Relaxed structures from a DFT study of an adlayer of atomic F on Al/Co-terminated CoAl(110)

They can include metastable forms and reference structures, such as a clean host or a free molecule. Learned potentials proposed many of the starting structures, and made any amorphous part.

A slab (Al32Co32F14), relaxed in rev-vdW-DF2 with the first 32 atoms held:
78
Lattice="9.8332 0 0 -3.2777 9.2708 0 0 0 22.5" pbc="T T F"
Al 0 0 6
Co 2.458 0 6
Al 4.917 0 6
Co 7.375 0 6
Co -0.819 2.318 6
Al 1.639 2.318 6
Co 4.097 2.318 6
Al 6.555 2.318 6
Al -1.639 4.635 6
Co 0.819 4.635 6
Al 3.278 4.635 6
Co 5.736 4.635 6
Co -2.458 6.953 6
Al 0 6.953 6
Co 2.458 6.953 6
Al 4.917 6.953 6
Co 0.819 1.159 8.007
Al 3.278 1.159 8.007
Co 5.736 1.159 8.007
Al 8.194 1.159 8.007
Al 0 3.477 8.007
Co 2.458 3.477 8.007
Al 4.917 3.477 8.007
Co 7.375 3.477 8.007
Co -0.819 5.794 8.007
Al 1.639 5.794 8.007
Co 4.097 5.794 8.007
Al 6.555 5.794 8.007
Al -1.639 8.112 8.007
Co 0.819 8.112 8.007
Al 3.278 8.112 8.007
Co 5.736 8.112 8.007
Al 0.011 0.026 10.004
Al 4.928 0.027 9.976
Co 7.388 0.014 10.007
Co -0.797 2.306 10.039
Al 1.671 2.303 9.952
Co 4.097 2.304 9.997
Al 6.586 2.309 9.973
Co 0.807 4.628 10.045
Al 3.264 4.641 9.992
Co 5.729 4.637 10.024
Al 8.152 4.612 10.031
Al -0.006 6.947 9.963
Al 4.92 6.961 9.99
Co -0.799 9.267 10.024
Co 7.346 6.949 10.089
Co 2.444 6.959 10.063
Co 0.798 1.335 11.843
Co 2.234 3.56 11.824
Co -0.915 5.894 11.836
Co 0.784 8.173 11.794
Co 5.697 8.189 11.843
Co 5.676 1.227 11.85
Co 7.083 3.491 11.933
Co 4.105 5.837 11.86
Al 4.68 3.47 12.058
Al -1.682 8.21 12.145
Al 3.28 8.205 12.11
Al -0.227 3.528 12.156
Al 1.633 5.834 12.246
Al 6.749 5.738 12.94
F 4.453 8.933 13.224
F 2.214 7.359 13.363
F 3.493 2.954 13.526
F 0.312 5.736 13.472
F 6.968 7.536 13.513
F -0.386 8.736 13.473
F 5.099 5.673 13.617
F 4.876 0.956 13.661
F 1.512 1.403 13.699
F 7.035 2.655 13.904
F -0.327 3.351 14.071
Al 3.204 1.208 14.177
F 7.449 5.17 14.647
Al 8.027 3.552 14.967
F 3.217 1.197 15.825
F 8.115 3.182 16.558

A slab (Al32Co32F14), relaxed in rev-vdW-DF2 with the first 32 atoms held:
78
Lattice="9.8332 0 0 -3.2777 9.2708 0 0 0 22.5" pbc="T T F"
Al 0 0 6
Co 2.458 0 6
Al 4.917 0 6
Co 7.375 0 6
Co -0.819 2.318 6
Al 1.639 2.318 6
Co 4.097 2.318 6
Al 6.555 2.318 6
Al -1.639 4.635 6
Co 0.819 4.635 6
Al 3.278 4.635 6
Co 5.736 4.635 6
Co -2.458 6.953 6
Al 0 6.953 6
Co 2.458 6.953 6
Al 4.917 6.953 6
Co 0.819 1.159 8.007
Al 3.278 1.159 8.007
Co 5.736 1.159 8.007
Al 8.194 1.159 8.007
Al 0 3.477 8.007
Co 2.458 3.477 8.007
Al 4.917 3.477 8.007
Co 7.375 3.477 8.007
Co -0.819 5.794 8.007
Al 1.639 5.794 8.007
Co 4.097 5.794 8.007
Al 6.555 5.794 8.007
Al -1.639 8.112 8.007
Co 0.819 8.112 8.007
Al 3.278 8.112 8.007
Co 5.736 8.112 8.007
Al 1.651 2.334 9.924
Al 8.181 4.624 9.937
Al 6.547 9.251 9.949
Al 4.909 0.001 9.996
Co -0.8 2.317 10.037
Co 4.126 2.318 10.043
Al 6.576 2.34 9.991
Al 3.267 4.636 9.983
Al 4.931 6.932 9.963
Al -0.006 6.951 10.009
Co 4.08 9.27 10.041
Co 5.74 4.634 10.068
Co 0.782 4.656 10.061
Co -2.428 6.949 10.06
Co 2.437 6.968 10.062
Co -0.825 9.251 10.09
Co 0.812 1.213 11.734
Co 2.411 3.408 11.803
Co -0.982 5.727 11.809
Co 5.69 8.1 11.814
Co 5.754 1.216 11.853
Co 7.42 3.551 11.853
Co 4.164 5.802 11.861
Co 0.851 8.106 11.914
Al 3.316 1.199 12.12
Al 8.229 1.167 12.095
Al 1.637 5.72 12.157
Al 3.364 8.127 12.188
Al 4.917 3.534 12.272
Al -1.721 8.189 12.361
Al 0.157 3.34 13.148
F 2.082 0.592 13.322
F 7.49 5.767 13.303
F 7.049 0.594 13.36
F 4.5 1.904 13.385
F 0.333 5.161 13.415
F 2.884 5.673 13.439
F -0.448 7.604 13.416
F 2.123 7.995 13.445
F -0.302 1.534 13.462
F 6.714 8.027 13.532
F 8.32 3.493 13.678
Al 5.8 6.05 13.689
F 1.742 3.182 13.842
F 5.489 4.222 13.877
F 5.299 6.565 15.181

A slab (Al32Co32F14), relaxed in rev-vdW-DF2 with the first 32 atoms held:
78
Lattice="9.8332 0 0 -3.2777 9.2708 0 0 0 22.5" pbc="T T F"
Al 0 0 6
Co 2.458 0 6
Al 4.917 0 6
Co 7.375 0 6
Co -0.819 2.318 6
Al 1.639 2.318 6
Co 4.097 2.318 6
Al 6.555 2.318 6
Al -1.639 4.635 6
Co 0.819 4.635 6
Al 3.278 4.635 6
Co 5.736 4.635 6
Co -2.458 6.953 6
Al 0 6.953 6
Co 2.458 6.953 6
Al 4.917 6.953 6
Co 0.819 1.159 8.007
Al 3.278 1.159 8.007
Co 5.736 1.159 8.007
Al 8.194 1.159 8.007
Al 0 3.477 8.007
Co 2.458 3.477 8.007
Al 4.917 3.477 8.007
Co 7.375 3.477 8.007
Co -0.819 5.794 8.007
Al 1.639 5.794 8.007
Co 4.097 5.794 8.007
Al 6.555 5.794 8.007
Al -1.639 8.112 8.007
Co 0.819 8.112 8.007
Al 3.278 8.112 8.007
Co 5.736 8.112 8.007
Al -1.634 4.636 9.949
Al 4.906 0.012 9.954
Co 7.36 0.001 10.034
Al 1.629 2.34 9.971
Co 4.096 2.313 10.047
Al 6.555 2.315 10.014
Co 8.997 2.323 10.038
Co 0.818 4.636 10.05
Al 3.286 4.633 9.968
Co 5.764 4.624 10.02
Co -2.439 6.942 10.034
Al -0.007 6.946 10.023
Al 4.941 6.934 9.993
Co 2.455 6.961 10.026
Al 6.55 9.257 9.953
Co 2.466 0.009 10.081
Co 0.903 1.136 11.779
Co 2.46 3.455 11.832
Co 4.073 5.786 11.841
Co 5.775 8.105 11.848
Co 0.817 8.188 11.835
Co 5.67 1.116 11.867
Co 7.482 3.505 11.853
Co -0.861 5.692 11.874
Al 8.224 1.169 12.15
Al 5.008 3.502 12.1
Al 1.592 5.783 12.171
Al -1.627 8.065 12.227
Al 3.326 8.06 12.15
F -0.863 4.026 13.176
Al 5.99 6.14 13.345
F 6.977 0.231 13.358
F 4.32 0.623 13.443
Al 2.724 1.333 13.355
F 2.029 7.287 13.369
F 3.821 2.991 13.456
F 6.276 4.305 13.461
F -2.041 6.366 13.49
F -0.488 1.658 13.644
F 1.465 4.531 13.68
F 4.353 5.753 13.903
F 5.864 7.824 13.901
F -1.23 8.921 13.859
Al 0.32 3.207 14.261
F 1.774 2.152 14.666
F -0.245 3.572 15.769

A slab (Al32Co32F14), relaxed in rev-vdW-DF2 with the first 32 atoms held:
78
Lattice="9.8332 0 0 -3.2777 9.2708 0 0 0 22.5" pbc="T T F"
Al 0 0 6
Co 2.458 0 6
Al 4.917 0 6
Co 7.375 0 6
Co -0.819 2.318 6
Al 1.639 2.318 6
Co 4.097 2.318 6
Al 6.555 2.318 6
Al -1.639 4.635 6
Co 0.819 4.635 6
Al 3.278 4.635 6
Co 5.736 4.635 6
Co -2.458 6.953 6
Al 0 6.953 6
Co 2.458 6.953 6
Al 4.917 6.953 6
Co 0.819 1.159 8.007
Al 3.278 1.159 8.007
Co 5.736 1.159 8.007
Al 8.194 1.159 8.007
Al 0 3.477 8.007
Co 2.458 3.477 8.007
Al 4.917 3.477 8.007
Co 7.375 3.477 8.007
Co -0.819 5.794 8.007
Al 1.639 5.794 8.007
Co 4.097 5.794 8.007
Al 6.555 5.794 8.007
Al -1.639 8.112 8.007
Co 0.819 8.112 8.007
Al 3.278 8.112 8.007
Co 5.736 8.112 8.007
Al 1.669 2.32 9.943
Al 6.585 2.32 9.943
Al 1.636 9.263 9.939
Al 6.553 9.263 9.939
Co -0.791 2.303 10.045
Co 4.125 2.303 10.046
Co 0.783 4.647 10.042
Al 3.262 4.623 10.001
Co 5.699 4.647 10.042
Al 8.179 4.623 10.001
Al -0.005 6.963 9.996
Al 4.911 6.963 9.996
Co 2.477 0.001 10.068
Co 7.394 0.001 10.068
Co 2.451 6.951 10.079
Co 7.368 6.951 10.079
Co 0.761 1.214 11.735
Co 5.678 1.214 11.735
Co 2.406 3.407 11.843
Co 7.322 3.407 11.843
Co 0.868 8.184 11.85
Co 5.785 8.184 11.85
Co -0.865 5.835 11.894
Co 4.052 5.835 11.894
Al -0.07 3.469 12.198
Al 4.847 3.469 12.199
Al 1.643 5.685 12.161
Al 6.56 5.685 12.161
Al -1.642 8.239 12.182
Al 3.274 8.239 12.182
Al 3.044 1.583 13.279
Al 7.961 1.583 13.278
F 0.287 4.897 13.344
F 5.204 4.897 13.344
F 1.563 7.023 13.335
F 6.48 7.023 13.335
F -1.016 7.176 13.426
F 3.901 7.176 13.426
F 3.891 0.079 13.498
F 8.807 0.079 13.498
F 1.571 0.46 13.488
F 6.487 0.459 13.487
F -0.305 2.422 13.731
F 4.611 2.423 13.732
F 2.232 2.976 13.945
F 7.149 2.976 13.945

A slab (Al32Co32F14), relaxed in rev-vdW-DF2 with the first 32 atoms held:
78
Lattice="9.8332 0 0 -3.2777 9.2708 0 0 0 22.5" pbc="T T F"
Al 0 0 6
Co 2.458 0 6
Al 4.917 0 6
Co 7.375 0 6
Co -0.819 2.318 6
Al 1.639 2.318 6
Co 4.097 2.318 6
Al 6.555 2.318 6
Al -1.639 4.635 6
Co 0.819 4.635 6
Al 3.278 4.635 6
Co 5.736 4.635 6
Co -2.458 6.953 6
Al 0 6.953 6
Co 2.458 6.953 6
Al 4.917 6.953 6
Co 0.819 1.159 8.007
Al 3.278 1.159 8.007
Co 5.736 1.159 8.007
Al 8.194 1.159 8.007
Al 0 3.477 8.007
Co 2.458 3.477 8.007
Al 4.917 3.477 8.007
Co 7.375 3.477 8.007
Co -0.819 5.794 8.007
Al 1.639 5.794 8.007
Co 4.097 5.794 8.007
Al 6.555 5.794 8.007
Al -1.639 8.112 8.007
Co 0.819 8.112 8.007
Al 3.278 8.112 8.007
Co 5.736 8.112 8.007
Al 0.005 0.004 9.93
Al 6.547 2.299 9.918
Co 2.472 -0.001 10.038
Al 4.945 0.018 9.951
Al 1.611 2.315 9.965
Co 4.066 2.332 10.016
Co 8.987 2.333 10.035
Al 3.275 4.635 10
Al -1.625 4.651 9.992
Al -0.009 6.946 9.996
Al 4.915 6.944 10.001
Co 4.139 9.258 10.021
Co 5.759 4.64 10.083
Co 0.831 4.657 10.13
Co 2.438 6.935 10.091
Co 7.366 6.931 10.105
Co 0.752 1.113 11.79
Co 5.836 1.169 11.798
Co 7.344 3.376 11.761
Co 0.857 8.191 11.808
Co 5.809 8.191 11.801
Co 2.385 3.397 11.853
Co -0.813 5.805 11.942
Co 4.084 5.787 11.896
Al 3.301 1.165 12.112
Al 4.838 3.394 12.088
Al -1.531 8.149 12.138
Al 3.355 8.175 12.1
Al -0.113 3.437 12.164
Al 6.509 5.684 12.416
Al 1.676 5.902 12.392
Al 7.938 1.232 13.246
F 5.996 3.93 13.335
F 2.081 7.659 13.337
F 3.684 2.528 13.364
F 1.122 3.43 13.412
F -2.742 7.937 13.376
F -0.373 9.149 13.396
F 8.376 3.001 13.543
F 2.914 5.31 13.485
F 7.827 5.652 13.541
F 0.377 5.788 13.545
F 5.232 6.217 13.485
F 4.496 8.689 13.512
F -0.176 1.047 13.593
F 6.322 1.364 13.891

A slab (Al32Co32F14), relaxed in rev-vdW-DF2 with the first 32 atoms held:
78
Lattice="9.8332 0 0 -3.2777 9.2708 0 0 0 22.5" pbc="T T F"
Al 0 0 6
Co 2.458 0 6
Al 4.917 0 6
Co 7.375 0 6
Co -0.819 2.318 6
Al 1.639 2.318 6
Co 4.097 2.318 6
Al 6.555 2.318 6
Al -1.639 4.635 6
Co 0.819 4.635 6
Al 3.278 4.635 6
Co 5.736 4.635 6
Co -2.458 6.953 6
Al 0 6.953 6
Co 2.458 6.953 6
Al 4.917 6.953 6
Co 0.819 1.159 8.007
Al 3.278 1.159 8.007
Co 5.736 1.159 8.007
Al 8.194 1.159 8.007
Al 0 3.477 8.007
Co 2.458 3.477 8.007
Al 4.917 3.477 8.007
Co 7.375 3.477 8.007
Co -0.819 5.794 8.007
Al 1.639 5.794 8.007
Co 4.097 5.794 8.007
Al 6.555 5.794 8.007
Al -1.639 8.112 8.007
Co 0.819 8.112 8.007
Al 3.278 8.112 8.007
Co 5.736 8.112 8.007
Al 3.276 4.64 9.932
Al -1.634 4.665 9.911
Al 4.914 6.936 9.932
Al 1.642 2.296 9.961
Co 4.119 2.306 10.048
Al 6.572 2.332 9.964
Co 0.818 4.63 10.001
Co 5.752 4.649 10.03
Al -0.008 6.958 9.999
Co 7.351 6.962 10.006
Al 1.643 9.261 10.027
Al 6.545 9.252 10.047
Co 9.017 2.282 10.101
Co 2.446 6.988 10.11
Co -0.81 9.264 10.064
Co 4.099 9.261 10.191
Co 7.371 3.641 11.747
Co 2.55 3.459 11.758
Co -0.817 5.69 11.814
Co 4.159 5.699 11.76
Co 0.918 1.167 11.921
Co 5.781 1.261 11.852
Co 5.681 7.875 11.85
Co 0.763 8.092 11.973
Al 3.397 1.18 12.145
Al 0.071 3.477 12.111
Al 1.591 5.724 12.113
Al -1.743 7.975 12.083
Al 5.016 3.594 12.197
Al 8.288 1.225 12.343
Al 3.183 8.027 12.436
F 8.586 2.966 13.31
F 1.319 4.145 13.338
F 2.903 6.138 13.321
F 6.919 1.01 13.434
F 4.621 2.243 13.382
F -0.641 8.167 13.438
F 9.552 0.734 13.472
F 2.244 1.368 13.451
F 6.861 7.156 13.542
F 4.573 8.01 13.491
F 1.914 8.349 13.611
F 6.088 4.512 13.839
F -1.104 5.469 13.878
Al 7.15 5.72 14.494
F 6.993 5.898 16.115

A slab (Al32Co32F14), relaxed in rev-vdW-DF2 with the first 32 atoms held:
78
Lattice="9.8332 0 0 -3.2777 9.2708 0 0 0 22.5" pbc="T T F"
Al 0 0 6
Co 2.458 0 6
Al 4.917 0 6
Co 7.375 0 6
Co -0.819 2.318 6
Al 1.639 2.318 6
Co 4.097 2.318 6
Al 6.555 2.318 6
Al -1.639 4.635 6
Co 0.819 4.635 6
Al 3.278 4.635 6
Co 5.736 4.635 6
Co -2.458 6.953 6
Al 0 6.953 6
Co 2.458 6.953 6
Al 4.917 6.953 6
Co 0.819 1.159 8.007
Al 3.278 1.159 8.007
Co 5.736 1.159 8.007
Al 8.194 1.159 8.007
Al 0 3.477 8.007
Co 2.458 3.477 8.007
Al 4.917 3.477 8.007
Co 7.375 3.477 8.007
Co -0.819 5.794 8.007
Al 1.639 5.794 8.007
Co 4.097 5.794 8.007
Al 6.555 5.794 8.007
Al -1.639 8.112 8.007
Co 0.819 8.112 8.007
Al 3.278 8.112 8.007
Co 5.736 8.112 8.007
Al 1.667 2.329 9.93
Al 6.584 2.329 9.93
Al 1.588 9.244 9.942
Al 6.505 9.244 9.942
Al -1.633 4.625 9.995
Al 3.283 4.625 9.996
Al 0.006 6.979 9.98
Al 4.923 6.979 9.98
Co -0.799 2.301 10.074
Co 4.117 2.301 10.074
Co 0.817 4.646 10.051
Co 5.734 4.646 10.051
Co -2.457 6.964 10.095
Co 2.46 6.964 10.095
Co -0.857 9.27 10.084
Co 4.06 9.27 10.084
Co 0.688 1.24 11.71
Co 5.604 1.24 11.71
Co 2.471 3.362 11.845
Co 7.388 3.363 11.845
Co -0.774 5.819 11.859
Co 4.143 5.819 11.859
Co 0.768 8.229 11.971
Co 5.685 8.229 11.971
Al 1.758 5.688 12.162
Al 6.675 5.689 12.162
Al -1.75 8.241 12.225
Al 3.166 8.241 12.225
Al -0.003 3.517 12.271
Al 4.913 3.516 12.272
F 1.926 7.132 13.344
F 6.843 7.132 13.344
F -0.634 7.352 13.289
F 4.282 7.352 13.289
F 1.64 0.473 13.44
F 6.556 0.473 13.44
Al 3.162 1.586 13.379
Al 8.078 1.586 13.378
F 0.499 4.999 13.395
F 5.415 5 13.395
F 4.013 0.164 13.822
F 8.929 0.164 13.823
F -0.27 2.58 13.843
F 4.646 2.58 13.844
F 2.241 2.953 13.942
F 7.158 2.953 13.942

A slab (Al32Co32F16), relaxed in rev-vdW-DF2 with the first 32 atoms held:
80
Lattice="9.8332 0 0 -3.2777 9.2708 0 0 0 22.5" pbc="T T F"
Al 0 0 6
Co 2.458 0 6
Al 4.917 0 6
Co 7.375 0 6
Co -0.819 2.318 6
Al 1.639 2.318 6
Co 4.097 2.318 6
Al 6.555 2.318 6
Al -1.639 4.635 6
Co 0.819 4.635 6
Al 3.278 4.635 6
Co 5.736 4.635 6
Co -2.458 6.953 6
Al 0 6.953 6
Co 2.458 6.953 6
Al 4.917 6.953 6
Co 0.819 1.159 8.007
Al 3.278 1.159 8.007
Co 5.736 1.159 8.007
Al 8.194 1.159 8.007
Al 0 3.477 8.007
Co 2.458 3.477 8.007
Al 4.917 3.477 8.007
Co 7.375 3.477 8.007
Co -0.819 5.794 8.007
Al 1.639 5.794 8.007
Co 4.097 5.794 8.007
Al 6.555 5.794 8.007
Al -1.639 8.112 8.007
Co 0.819 8.112 8.007
Al 3.278 8.112 8.007
Co 5.736 8.112 8.007
Al 8.17 4.599 9.927
Al 1.613 9.236 9.927
Co 2.455 0.004 10.031
Al 1.668 2.347 9.956
Al 6.546 2.331 10.014
Al 3.284 4.63 9.974
Co 5.733 4.64 10.031
Al -0.01 6.965 10.014
Al 4.945 6.984 9.956
Al -3.273 9.265 9.976
Co 7.369 0.055 10.056
Co 4.096 2.306 10.067
Co 9.015 2.271 10.086
Co 0.814 4.689 10.055
Co 2.459 6.907 10.085
Co 7.373 6.94 10.066
Co 5.575 1.097 11.765
Co 0.943 1.167 11.767
Co -0.98 5.731 11.766
Co 4.218 5.803 11.766
Co 2.588 3.428 11.857
Co 7.37 3.507 11.877
Co 0.813 8.143 11.876
Co 5.865 8.06 11.861
Al 0.097 3.451 12.034
Al 3.373 8.086 12.034
Al 4.954 3.453 12.307
Al -1.603 8.085 12.305
Al 8.272 1.088 12.805
Al 1.719 5.723 12.812
F 6.671 0.145 13.307
F 4.184 0.408 13.263
F -0.027 2.143 13.348
F 0.118 4.782 13.309
F 7.462 5.041 13.262
F 1.835 0.386 13.36
F 5.114 5.024 13.355
F 3.249 6.776 13.351
F 7.485 2.439 13.602
F 0.928 7.078 13.598
F 2.444 4.367 13.687
F 5.721 9.008 13.685
Al 3.126 1.745 13.764
Al 6.411 6.386 13.758
F 4.678 2.699 13.96
F -1.865 7.332 13.961
F 2.479 1.959 15.269
F 5.77 6.588 15.267

A slab (Al32Co32F16), relaxed in rev-vdW-DF2 with the first 32 atoms held:
80
Lattice="9.8332 0 0 -3.2777 9.2708 0 0 0 22.5" pbc="T T F"
Al 0 0 6
Co 2.458 0 6
Al 4.917 0 6
Co 7.375 0 6
Co -0.819 2.318 6
Al 1.639 2.318 6
Co 4.097 2.318 6
Al 6.555 2.318 6
Al -1.639 4.635 6
Co 0.819 4.635 6
Al 3.278 4.635 6
Co 5.736 4.635 6
Co -2.458 6.953 6
Al 0 6.953 6
Co 2.458 6.953 6
Al 4.917 6.953 6
Co 0.819 1.159 8.007
Al 3.278 1.159 8.007
Co 5.736 1.159 8.007
Al 8.194 1.159 8.007
Al 0 3.477 8.007
Co 2.458 3.477 8.007
Al 4.917 3.477 8.007
Co 7.375 3.477 8.007
Co -0.819 5.794 8.007
Al 1.639 5.794 8.007
Co 4.097 5.794 8.007
Al 6.555 5.794 8.007
Al -1.639 8.112 8.007
Co 0.819 8.112 8.007
Al 3.278 8.112 8.007
Co 5.736 8.112 8.007
Al 1.665 2.343 9.943
Al 8.164 4.659 9.937
Co 2.455 6.968 9.946
Al 4.9 0.01 10.022
Al 9.82 0.012 9.98
Co -0.812 2.343 9.992
Co 4.107 2.308 10.043
Co 0.778 4.579 10.013
Co 5.761 4.59 10.024
Al 4.933 6.878 10.031
Al -0.01 6.985 9.951
Co 2.434 0.023 10.065
Co 7.372 0.004 10.143
Al 6.559 2.305 10.062
Al 3.306 4.644 10.079
Co -2.46 6.97 10.064
Co 0.718 1.356 11.763
Co 7.644 3.476 11.823
Co -0.651 5.69 11.776
Co 1.585 5.783 11.768
Co 5.838 8.082 11.845
Co 5.706 1.123 11.948
Co 2.218 3.56 11.908
Co 0.868 7.995 11.905
Al 3.269 7.844 12.013
Al 3.167 1.181 12.097
Al -1.592 8.037 12.221
Al 5.378 4.578 12.314
Al 8.119 0.869 12.58
F 8.942 2.384 13.005
F 3.887 4.287 13.13
F 5.82 6.143 13.241
F 1.923 0.372 13.288
F 4.329 1.695 13.289
F 5.733 9.007 13.634
F 6.746 0.92 13.674
F 6.629 4.022 13.707
Al 0.576 4.8 13.786
F -1.804 7.127 13.896
F 3.383 7.423 13.873
F 0.836 8.285 14.036
F 1.359 3.324 14.099
Al 7.204 5.629 14.424
F -0.992 4.85 14.713
F 1.413 5.875 15.043
Al 2.03 7.521 14.979
F 6.542 5.808 15.918
F 2.388 8.094 16.468

A slab (Al32Co32F16), relaxed in rev-vdW-DF2 with the first 32 atoms held:
80
Lattice="9.8332 0 0 -3.2777 9.2708 0 0 0 22.5" pbc="T T F"
Al 0 0 6
Co 2.458 0 6
Al 4.917 0 6
Co 7.375 0 6
Co -0.819 2.318 6
Al 1.639 2.318 6
Co 4.097 2.318 6
Al 6.555 2.318 6
Al -1.639 4.635 6
Co 0.819 4.635 6
Al 3.278 4.635 6
Co 5.736 4.635 6
Co -2.458 6.953 6
Al 0 6.953 6
Co 2.458 6.953 6
Al 4.917 6.953 6
Co 0.819 1.159 8.007
Al 3.278 1.159 8.007
Co 5.736 1.159 8.007
Al 8.194 1.159 8.007
Al 0 3.477 8.007
Co 2.458 3.477 8.007
Al 4.917 3.477 8.007
Co 7.375 3.477 8.007
Co -0.819 5.794 8.007
Al 1.639 5.794 8.007
Co 4.097 5.794 8.007
Al 6.555 5.794 8.007
Al -1.639 8.112 8.007
Co 0.819 8.112 8.007
Al 3.278 8.112 8.007
Co 5.736 8.112 8.007
Co -2.399 6.907 9.905
Co -0.853 9.26 9.929
Al 1.648 9.257 9.885
Al 1.644 2.275 10.019
Co 4.079 2.29 9.982
Al -1.536 4.587 9.97
Co 5.77 4.712 9.995
Al 0.025 6.932 10.015
Al 4.913 6.994 10.048
Al 6.506 9.231 10.009
Co 7.337 0.035 10.053
Al 3.283 4.676 10.135
Co 2.443 6.995 10.101
Co 9.018 2.239 10.204
Al 6.58 2.366 10.162
Co 0.865 4.617 10.179
Co 5.189 1.198 11.839
Co 4.724 3.483 11.8
Co 0.317 8.655 11.777
Co 1.34 0.196 11.927
Co 7.003 4.195 11.884
Co -1.303 6.118 11.85
Co 6.665 7.483 11.927
Co 5.209 5.721 12.098
Al 3.307 8.221 12.137
Al 0.9 3.52 12.307
Al 1.181 6.364 12.478
Al 8.562 1.338 12.664
F 4.738 8.853 13.027
F 2.886 6.745 13.106
F -0.541 2.989 13.171
F 2.333 9.148 13.337
Al 3.406 1.355 13.438
F 2.091 2.555 13.382
F 1.3 4.846 13.436
F 0.19 0.74 13.52
F 4.306 3.995 13.694
Al -1.033 7.976 13.721
F -1.294 5.26 13.816
Al 5.822 2.958 13.893
F 7.287 1.856 13.959
Al 6.876 5.787 14.055
F 0.517 7.161 14.131
F 5.282 6.401 14.249
F 2.678 0.214 14.679
F 4.65 1.859 14.753
F -2.179 7.257 14.913
F 6.533 4.21 14.996

A slab (Al32Co32F16), relaxed in rev-vdW-DF2 with the first 32 atoms held:
80
Lattice="9.8332 0 0 -3.2777 9.2708 0 0 0 22.5" pbc="T T F"
Al 0 0 6
Co 2.458 0 6
Al 4.917 0 6
Co 7.375 0 6
Co -0.819 2.318 6
Al 1.639 2.318 6
Co 4.097 2.318 6
Al 6.555 2.318 6
Al -1.639 4.635 6
Co 0.819 4.635 6
Al 3.278 4.635 6
Co 5.736 4.635 6
Co -2.458 6.953 6
Al 0 6.953 6
Co 2.458 6.953 6
Al 4.917 6.953 6
Co 0.819 1.159 8.007
Al 3.278 1.159 8.007
Co 5.736 1.159 8.007
Al 8.194 1.159 8.007
Al 0 3.477 8.007
Co 2.458 3.477 8.007
Al 4.917 3.477 8.007
Co 7.375 3.477 8.007
Co -0.819 5.794 8.007
Al 1.639 5.794 8.007
Co 4.097 5.794 8.007
Al 6.555 5.794 8.007
Al -1.639 8.112 8.007
Co 0.819 8.112 8.007
Al 3.278 8.112 8.007
Co 5.736 8.112 8.007
Al 4.919 0.023 9.923
Al 8.192 4.625 9.907
Al 3.28 4.658 9.923
Al 6.553 9.26 9.907
Al 1.628 2.323 10.04
Al 6.562 2.303 9.962
Al 4.923 6.939 9.961
Al -0.011 6.959 10.04
Co 2.459 0.015 10.128
Co -0.808 2.304 10.059
Co 4.069 2.33 10.074
Co 5.755 4.621 10.068
Co 0.821 4.651 10.128
Co -2.447 6.94 10.059
Co 2.43 6.965 10.074
Co 4.116 9.257 10.068
Co 0.577 1.043 11.837
Co 5.896 1.089 11.822
Co 7.339 3.511 11.764
Co -1.062 5.678 11.837
Co 4.258 5.724 11.821
Co 5.701 8.147 11.764
Co 2.62 3.598 11.853
Co 0.981 8.233 11.853
Al 3.261 1.209 12.203
Al -0.079 3.48 12.224
Al 1.622 5.844 12.203
Al -1.718 8.116 12.224
Al 5.091 3.423 12.365
Al 3.452 8.058 12.365
F 1.163 2.775 13.227
F -0.476 7.411 13.228
F 1.959 0.425 13.275
F 4.491 0.432 13.289
F 3.666 2.643 13.342
F 0.32 5.061 13.275
F 2.852 5.067 13.288
F 2.027 7.278 13.342
F 9.18 0.847 13.397
F 8.405 3.093 13.444
F 7.541 5.482 13.398
F 6.766 7.728 13.443
Al 7.528 1.349 13.731
Al 5.889 5.983 13.732
F 5.494 4.191 13.966
F 3.856 8.827 13.966
F 6.892 1.898 15.159
F 5.253 6.533 15.16

A slab (Al32Co32F16), relaxed in rev-vdW-DF2 with the first 32 atoms held:
80
Lattice="9.8332 0 0 -3.2777 9.2708 0 0 0 22.5" pbc="T T F"
Al 0 0 6
Co 2.458 0 6
Al 4.917 0 6
Co 7.375 0 6
Co -0.819 2.318 6
Al 1.639 2.318 6
Co 4.097 2.318 6
Al 6.555 2.318 6
Al -1.639 4.635 6
Co 0.819 4.635 6
Al 3.278 4.635 6
Co 5.736 4.635 6
Co -2.458 6.953 6
Al 0 6.953 6
Co 2.458 6.953 6
Al 4.917 6.953 6
Co 0.819 1.159 8.007
Al 3.278 1.159 8.007
Co 5.736 1.159 8.007
Al 8.194 1.159 8.007
Al 0 3.477 8.007
Co 2.458 3.477 8.007
Al 4.917 3.477 8.007
Co 7.375 3.477 8.007
Co -0.819 5.794 8.007
Al 1.639 5.794 8.007
Co 4.097 5.794 8.007
Al 6.555 5.794 8.007
Al -1.639 8.112 8.007
Co 0.819 8.112 8.007
Al 3.278 8.112 8.007
Co 5.736 8.112 8.007
Al 1.642 2.328 9.907
Al 6.553 2.295 9.923
Al 4.914 6.931 9.923
Al 0.003 6.964 9.907
Al 4.91 0.015 9.961
Al -1.628 4.63 10.041
Al 3.271 4.651 9.962
Al -3.266 9.265 10.04
Co 2.447 0.013 10.059
Co 4.078 2.333 10.068
Co 9.012 2.302 10.128
Co 0.808 4.649 10.059
Co 5.764 4.623 10.073
Co 7.374 6.938 10.128
Co 2.439 6.968 10.067
Co 4.125 9.258 10.073
Co 5.575 1.231 11.821
Co 1.062 1.275 11.836
Co 2.493 3.442 11.763
Co -0.576 5.912 11.837
Co 3.938 5.866 11.821
Co 0.853 8.079 11.763
Co 7.214 3.354 11.854
Co 5.576 7.991 11.853
Al 8.21 1.109 12.204
Al 0.079 3.473 12.226
Al 6.571 5.744 12.204
Al -1.561 8.108 12.226
Al 4.741 3.53 12.365
Al 3.102 8.165 12.363
F -1.166 4.177 13.227
F -2.805 8.812 13.229
F -0.321 1.892 13.275
F 6.977 1.884 13.29
F 6.166 4.309 13.341
F -1.959 6.527 13.274
F 5.34 6.52 13.29
F 4.527 8.944 13.34
F 2.291 1.47 13.397
F 1.428 3.86 13.444
F 0.653 6.105 13.398
F -0.211 8.496 13.443
Al 3.944 0.972 13.73
Al 2.306 5.605 13.73
F 4.333 2.765 13.966
F 2.696 7.399 13.965
F 4.582 0.424 15.158
F 2.946 5.058 15.157
